Relaxed structures from a DFT study of these cases:
- the reaction [C5H4N]* + Ru(EtCp)2 → EtCp* + [C5H4N]Ru(EtCp)* (Ru(EtCp)2 = bis(ethylcyclopentadienyl)ruthenium) at a full inhibitor layer of pyridine (bound by pyridine → C5H4N* + ½ H2; 4.5 per nm²), less one molecule per cell, on bare TiN(100)
- bis(ethylcyclopentadienyl)ruthenium adsorbed on a full inhibitor layer of pyridine (bound by pyridine → C5H4N* + ½ H2; 4.5 per nm²), less one molecule per cell, on bare TiN(100)
- bis(ethylcyclopentadienyl)ruthenium adsorbed on a full inhibitor layer of pyridine (bound by pyridine → C5H4N* + ½ H2; 4.5 per nm²) on bare TiN(100)
- the reaction [C5H4N]* + Ru(EtCp)2 → EtCp* + [C5H4N]Ru(EtCp)* (Ru(EtCp)2 = bis(ethylcyclopentadienyl)ruthenium) at a full inhibitor layer of pyridine (bound by pyridine → C5H4N* + ½ H2; 4.5 per nm²) on bare TiN(100)

They can include metastable forms and reference structures, such as a clean host or a free molecule. Learned potentials proposed many of the starting structures, and made any amorphous part.

A slab (C49H46N87RuTi80), relaxed in r2SCAN+rVV10 with the first 80 atoms held:
263
Lattice="13.3585 0 0 0 13.3585 0 0 0 30" pbc="T T F"
N 0 0 6
N 6.679 0 6
Ti 4.676 0.668 6
Ti 11.355 0.668 6
N 2.672 1.336 6
N 9.351 1.336 6
Ti 0.668 2.004 6
Ti 7.347 2.004 6
N 5.343 2.672 6
N 12.023 2.672 6
Ti 3.34 3.34 6
Ti 10.019 3.34 6
N 1.336 4.008 6
N 8.015 4.008 6
Ti 6.011 4.676 6
Ti 12.691 4.676 6
N 4.008 5.343 6
N 10.687 5.343 6
Ti 2.004 6.011 6
Ti 8.683 6.011 6
N 0 6.679 6
N 6.679 6.679 6
Ti 4.676 7.347 6
Ti 11.355 7.347 6
N 2.672 8.015 6
N 9.351 8.015 6
Ti 0.668 8.683 6
Ti 7.347 8.683 6
N 5.343 9.351 6
N 12.023 9.351 6
Ti 3.34 10.019 6
Ti 10.019 10.019 6
N 1.336 10.687 6
N 8.015 10.687 6
Ti 6.011 11.355 6
Ti 12.691 11.355 6
N 4.008 12.023 6
N 10.687 12.023 6
Ti 2.004 12.691 6
Ti 8.683 12.691 6
Ti 0 0 8.112
Ti 6.679 0 8.112
N 4.676 0.668 8.112
N 11.355 0.668 8.112
Ti 2.672 1.336 8.112
Ti 9.351 1.336 8.112
N 0.668 2.004 8.112
N 7.347 2.004 8.112
Ti 5.343 2.672 8.112
Ti 12.023 2.672 8.112
N 3.34 3.34 8.112
N 10.019 3.34 8.112
Ti 1.336 4.008 8.112
Ti 8.015 4.008 8.112
N 6.011 4.676 8.112
N 12.691 4.676 8.112
Ti 4.008 5.343 8.112
Ti 10.687 5.343 8.112
N 2.004 6.011 8.112
N 8.683 6.011 8.112
Ti 0 6.679 8.112
Ti 6.679 6.679 8.112
N 4.676 7.347 8.112
N 11.355 7.347 8.112
Ti 2.672 8.015 8.112
Ti 9.351 8.015 8.112
N 0.668 8.683 8.112
N 7.347 8.683 8.112
Ti 5.343 9.351 8.112
Ti 12.023 9.351 8.112
N 3.34 10.019 8.112
N 10.019 10.019 8.112
Ti 1.336 10.687 8.112
Ti 8.015 10.687 8.112
N 6.011 11.355 8.112
N 12.691 11.355 8.112
Ti 4.008 12.023 8.112
Ti 10.687 12.023 8.112
N 2.004 12.691 8.112
N 8.683 12.691 8.112
Ti 4.681 0.657 10.238
Ti 11.37 0.674 10.226
Ti 7.329 2.001 10.228
N 12.028 2.679 10.25
Ti 10.025 3.348 10.234
N 8.022 4.012 10.242
Ti 6.029 4.668 10.227
Ti 12.717 4.671 10.227
N 10.687 5.347 10.247
Ti 1.98 6.01 10.236
Ti 8.657 6.036 10.222
N 6.67 6.676 10.245
N 13.354 6.676 10.238
Ti 4.673 7.339 10.239
Ti 11.355 7.345 10.233
N 9.353 8.026 10.247
Ti 0.682 8.647 10.206
Ti 7.352 8.68 10.243
N 12.016 9.354 10.238
Ti 3.344 10.012 10.232
Ti 9.986 10.044 10.223
N 1.333 10.69 10.234
Ti 12.666 11.377 10.216
N 10.68 12.034 10.244
Ti 2.008 12.726 10.232
Ti 8.68 12.672 10.243
N 6.684 0.001 10.258
N 13.356 0.001 10.252
N 2.674 1.332 10.26
N 9.351 1.336 10.253
Ti 0.659 1.993 10.255
N 5.337 2.669 10.251
Ti 3.328 3.304 10.257
N 1.34 3.995 10.261
N 4.002 5.33 10.257
N 2.677 8.007 10.25
N 5.345 9.353 10.259
N 8.004 10.685 10.263
Ti 6.026 11.375 10.251
N 4.009 12.017 10.251
N 4.689 0.661 12.239
Ti 9.36 1.347 12.24
Ti 3.999 5.333 12.244
Ti 10.691 5.357 12.234
N 0.647 8.721 12.249
Ti 12.021 9.35 12.214
Ti 1.34 10.683 12.207
N 11.343 0.708 12.292
N 0.686 1.962 12.319
N 7.391 2.04 12.265
Ti 8.031 4.025 12.347
N 5.985 4.647 12.291
N 12.679 4.717 12.28
N 2.016 5.978 12.312
N 8.721 6.04 12.265
N 7.308 8.649 12.292
Ti 5.327 9.339 12.252
N 10.046 10.045 12.289
N 12.704 11.316 12.269
N 1.961 12.661 12.293
Ti 6.691 0.016 12.439
Ti 5.346 2.668 12.368
Ti 12.019 2.688 12.42
N 3.339 3.33 12.446
N 10.025 3.353 12.413
Ti 1.331 3.987 12.385
Ti 0.004 6.69 12.403
Ti 6.667 6.661 12.412
N 4.667 7.332 12.417
N 11.353 7.357 12.407
Ti 2.659 8.007 12.365
Ti 9.357 8.036 12.357
N 3.327 10.014 12.405
Ti 7.99 10.674 12.445
N 6.009 11.347 12.432
Ti 4.003 12.004 12.359
Ti 10.674 12.021 12.413
N 8.683 12.701 12.419
Ti 13.33 13.342 12.379
Ti 2.684 1.306 12.45
N 5.78 2.08 14.429
N 7.82 4.746 14.412
C 7.104 5.919 14.446
C 0.672 7.189 14.444
N 1.904 7.793 14.442
N 9.094 8.725 14.43
N 3.67 12.607 14.414
C 3.137 0.508 14.488
C 6.482 0.899 14.463
C 12.738 3.097 14.465
N 0.608 3.711 14.46
C 8.284 9.834 14.487
C 11.404 12.35 14.454
N 12.647 12.924 14.452
H 4.406 10.919 15.343
H 8.933 3.314 15.393
H 4.997 3.715 15.414
H 10.233 7.304 15.393
H 0.91 0.253 15.511
C 5.56 2.792 15.537
C 8.366 4.232 15.517
H 2.152 4.599 15.503
C 9.586 8.165 15.537
H 3.394 8.786 15.472
C 3.982 11.906 15.51
C 1.193 4.095 15.599
C 2.409 8.333 15.558
C 13.297 13.147 15.597
C 7.03 0.517 15.692
H 11.18 2.342 15.731
C 12.136 2.858 15.705
C 6.879 6.497 15.696
H 12.385 6.609 15.689
C 13.339 7.127 15.658
H 6.317 7.426 15.745
H 9.843 11.59 15.7
C 10.829 12.035 15.687
H 7.651 12.988 15.731
C 2.993 1.057 15.768
C 7.838 10.225 15.757
H 7.118 11.034 15.83
H 2.603 2.064 15.864
C 6.808 1.254 16.849
C 6.035 2.405 16.778
C 0.621 3.878 16.842
C 8.209 4.816 16.765
C 0.482 7.72 16.81
C 1.721 8.348 16.76
C 9.279 8.625 16.807
C 3.799 12.402 16.788
C 12.773 12.818 16.837
C 3.311 0.34 16.913
C 12.747 3.238 16.893
C 7.424 5.958 16.858
C 8.34 9.642 16.918
C 11.506 12.255 16.881
H 4.941 6.98 17.432
H 5.831 3.016 17.647
H 8.673 4.365 17.634
H 2.152 8.835 17.623
H 4.049 11.794 17.648
H 1.132 4.209 17.737
H 3.826 4.916 17.661
H 13.272 7.702 17.735
H 9.732 8.155 17.671
H 5.592 9.572 17.733
H 13.354 13.012 17.73
H 7.235 0.935 17.795
H 12.27 3.038 17.848
H 7.249 6.44 17.814
H 11.051 11.984 17.829
H 3.181 0.786 17.894
H 8.015 9.984 17.897
C 4.593 7.63 18.218
C 4.93 9.008 18.374
C 3.782 4.787 18.745
H 3.311 3.823 18.943
H 2.016 6 18.966
H 4.811 4.754 19.113
C 3.689 7.256 19.261
C 3.018 5.928 19.408
H 8.443 7.85 19.521
C 4.237 9.5 19.523
H 4.284 10.504 19.915
H 7.237 5.488 20.031
Ru 5.585 7.9 20.143
C 3.474 8.42 20.068
C 7.747 7.652 20.321
H 2.869 5.714 20.471
C 7.105 6.405 20.588
H 2.836 8.473 20.938
C 7.301 8.591 21.299
H 7.6 9.625 21.37
H 5.107 4.787 21.608
C 6.258 6.56 21.732
C 6.386 7.92 22.167
C 5.459 5.474 22.383
H 3.627 6.606 22.595
H 6.124 4.886 23.028
H 5.872 8.367 23.004
C 4.281 5.979 23.205
H 3.695 5.148 23.599
H 4.617 6.577 24.054

A slab (C49H46N87RuTi80), relaxed in r2SCAN+rVV10 with the first 80 atoms held:
263
Lattice="13.3585 0 0 0 13.3585 0 0 0 30" pbc="T T F"
N 0 0 6
N 6.679 0 6
Ti 4.676 0.668 6
Ti 11.355 0.668 6
N 2.672 1.336 6
N 9.351 1.336 6
Ti 0.668 2.004 6
Ti 7.347 2.004 6
N 5.343 2.672 6
N 12.023 2.672 6
Ti 3.34 3.34 6
Ti 10.019 3.34 6
N 1.336 4.008 6
N 8.015 4.008 6
Ti 6.011 4.676 6
Ti 12.691 4.676 6
N 4.008 5.343 6
N 10.687 5.343 6
Ti 2.004 6.011 6
Ti 8.683 6.011 6
N 0 6.679 6
N 6.679 6.679 6
Ti 4.676 7.347 6
Ti 11.355 7.347 6
N 2.672 8.015 6
N 9.351 8.015 6
Ti 0.668 8.683 6
Ti 7.347 8.683 6
N 5.343 9.351 6
N 12.023 9.351 6
Ti 3.34 10.019 6
Ti 10.019 10.019 6
N 1.336 10.687 6
N 8.015 10.687 6
Ti 6.011 11.355 6
Ti 12.691 11.355 6
N 4.008 12.023 6
N 10.687 12.023 6
Ti 2.004 12.691 6
Ti 8.683 12.691 6
Ti 0 0 8.112
Ti 6.679 0 8.112
N 4.676 0.668 8.112
N 11.355 0.668 8.112
Ti 2.672 1.336 8.112
Ti 9.351 1.336 8.112
N 0.668 2.004 8.112
N 7.347 2.004 8.112
Ti 5.343 2.672 8.112
Ti 12.023 2.672 8.112
N 3.34 3.34 8.112
N 10.019 3.34 8.112
Ti 1.336 4.008 8.112
Ti 8.015 4.008 8.112
N 6.011 4.676 8.112
N 12.691 4.676 8.112
Ti 4.008 5.343 8.112
Ti 10.687 5.343 8.112
N 2.004 6.011 8.112
N 8.683 6.011 8.112
Ti 0 6.679 8.112
Ti 6.679 6.679 8.112
N 4.676 7.347 8.112
N 11.355 7.347 8.112
Ti 2.672 8.015 8.112
Ti 9.351 8.015 8.112
N 0.668 8.683 8.112
N 7.347 8.683 8.112
Ti 5.343 9.351 8.112
Ti 12.023 9.351 8.112
N 3.34 10.019 8.112
N 10.019 10.019 8.112
Ti 1.336 10.687 8.112
Ti 8.015 10.687 8.112
N 6.011 11.355 8.112
N 12.691 11.355 8.112
Ti 4.008 12.023 8.112
Ti 10.687 12.023 8.112
N 2.004 12.691 8.112
N 8.683 12.691 8.112
N 6.684 0 10.243
Ti 4.679 0.663 10.241
Ti 11.37 0.668 10.219
N 9.349 1.333 10.245
Ti 7.324 2.005 10.222
N 12.026 2.677 10.236
Ti 10.023 3.348 10.226
N 8.019 4.013 10.236
Ti 6.02 4.668 10.243
Ti 12.72 4.674 10.228
N 10.688 5.347 10.245
Ti 8.655 6.036 10.222
N 13.356 6.676 10.245
Ti 4.673 7.329 10.25
Ti 11.355 7.345 10.234
N 2.678 8.007 10.247
Ti 0.681 8.645 10.201
Ti 7.354 8.678 10.245
N 12.017 9.354 10.234
Ti 3.348 10.016 10.233
Ti 9.988 10.042 10.22
N 1.335 10.691 10.231
Ti 6.023 11.372 10.242
Ti 12.669 11.377 10.212
N 10.682 12.031 10.241
Ti 2.01 12.727 10.23
Ti 8.682 12.667 10.235
N 0 0.002 10.25
N 2.674 1.337 10.259
Ti 0.661 1.996 10.253
N 5.335 2.67 10.271
Ti 3.33 3.315 10.277
N 1.34 3.996 10.278
N 4 5.329 10.265
Ti 1.984 6.006 10.251
N 6.67 6.674 10.254
N 9.354 8.026 10.251
N 5.345 9.349 10.26
N 8.004 10.681 10.256
N 4.009 12.02 10.254
N 4.698 0.665 12.245
Ti 9.351 1.343 12.229
Ti 10.694 5.356 12.23
N 0.644 8.726 12.232
Ti 12.023 9.351 12.21
Ti 1.342 10.688 12.201
N 11.338 0.697 12.29
N 0.681 1.968 12.328
N 7.39 2.039 12.255
Ti 8.03 4.016 12.337
N 5.988 4.648 12.312
N 12.672 4.714 12.284
Ti 3.995 5.333 12.28
N 2.007 5.988 12.331
N 8.727 6.04 12.256
N 7.314 8.647 12.301
Ti 5.33 9.34 12.253
N 10.049 10.046 12.281
N 12.709 11.315 12.26
N 1.965 12.664 12.297
Ti 2.677 1.323 12.442
Ti 5.364 2.646 12.406
Ti 11.998 2.66 12.385
N 10.017 3.346 12.392
Ti 1.291 3.983 12.411
Ti 0.013 6.693 12.418
Ti 6.686 6.661 12.43
N 4.673 7.34 12.413
N 11.354 7.358 12.409
Ti 2.658 8.025 12.35
Ti 9.364 8.044 12.368
N 3.329 10.02 12.403
Ti 7.991 10.673 12.432
N 6.01 11.345 12.425
Ti 4.002 12.016 12.368
Ti 10.679 12.024 12.411
N 8.688 12.694 12.401
Ti 6.7 13.349 12.402
Ti 13.337 13.34 12.374
N 3.333 3.326 12.451
C 6.651 0.801 14.417
C 12.588 2.996 14.439
N 7.89 4.719 14.385
N 1.865 7.968 14.418
N 9.123 8.79 14.448
N 3.706 12.688 14.429
N 12.678 12.905 14.445
C 3.14 0.577 14.471
N 5.928 1.959 14.521
N 0.4 3.696 14.539
C 7.234 5.924 14.471
H 3.336 5.985 14.521
C 0.659 7.311 14.459
C 8.277 9.873 14.477
C 11.447 12.305 14.453
H 4.959 5.403 14.988
H 3.536 4.372 15.221
H 9.022 3.233 15.256
C 3.902 5.399 15.257
H 3.206 9.272 15.289
C 8.526 4.183 15.43
C 2.25 8.773 15.418
H 4.58 11.099 15.411
H 8.043 12.873 15.409
H 0.955 0.23 15.488
C 7.394 0.373 15.524
H 10.992 2.069 15.532
H 10.328 7.461 15.453
C 4.111 12.07 15.545
C 11.882 2.687 15.608
C 13.265 7.426 15.635
C 9.65 8.299 15.571
C 13.355 13.097 15.581
C 3.012 1.184 15.726
C 5.853 2.587 15.7
H 5.267 3.492 15.734
C 0.784 4.164 15.732
H 1.677 4.769 15.741
C 7.196 6.532 15.727
H 12.346 6.857 15.719
C 7.804 10.276 15.733
H 9.954 11.431 15.708
C 10.924 11.908 15.686
H 2.575 2.176 15.78
H 6.686 7.485 15.834
H 7.054 11.058 15.784
C 1.47 9.001 16.538
C 3.675 6.041 16.63
C 7.321 1.034 16.744
C 8.56 4.796 16.67
H 2.615 6.29 16.739
H 4.208 6.995 16.672
C 0.28 8.289 16.659
C 6.503 2.149 16.843
C 12.304 3.142 16.848
C 7.868 5.988 16.817
C 9.329 8.791 16.828
C 3.979 12.634 16.801
C 12.876 12.7 16.818
C 3.423 0.548 16.889
C 0.088 3.929 16.908
C 8.33 9.751 16.911
C 11.63 12.089 16.869
H 1.789 9.719 17.283
H 9.104 4.339 17.488
H 13.002 8.425 17.528
H 7.899 0.688 17.596
H 11.749 2.898 17.749
H 9.805 8.377 17.708
H 4.331 12.101 17.675
H 0.115 12.874 17.704
H 6.39 2.711 17.761
H 2.57 3.552 17.82
H 0.45 4.354 17.837
C 4.095 5.195 17.794
H 7.882 6.509 17.767
H 11.213 11.755 17.815
H 3.33 1.043 17.85
H 7.987 10.11 17.877
C 3.443 4.007 18.262
H 5.898 6.251 18.575
H 4.63 8.41 18.559
C 5.211 5.426 18.66
H 3.477 9.68 18.963
H 1.84 7.859 19.051
C 4.395 9.187 19.289
H 5.193 9.932 19.27
C 4.149 3.519 19.404
C 5.246 4.399 19.652
Ru 3.393 5.525 19.834
C 2.097 7.276 19.922
H 3.903 2.636 19.974
H 0.467 5.743 19.98
H 5.976 4.299 20.441
C 1.375 6.142 20.405
C 4.238 8.592 20.683
C 3.232 7.487 20.771
H 5.202 8.213 21.037
H 3.951 9.388 21.382
C 2.054 5.645 21.559
C 3.195 6.473 21.783
H 1.754 4.799 22.157
H 3.913 6.362 22.581
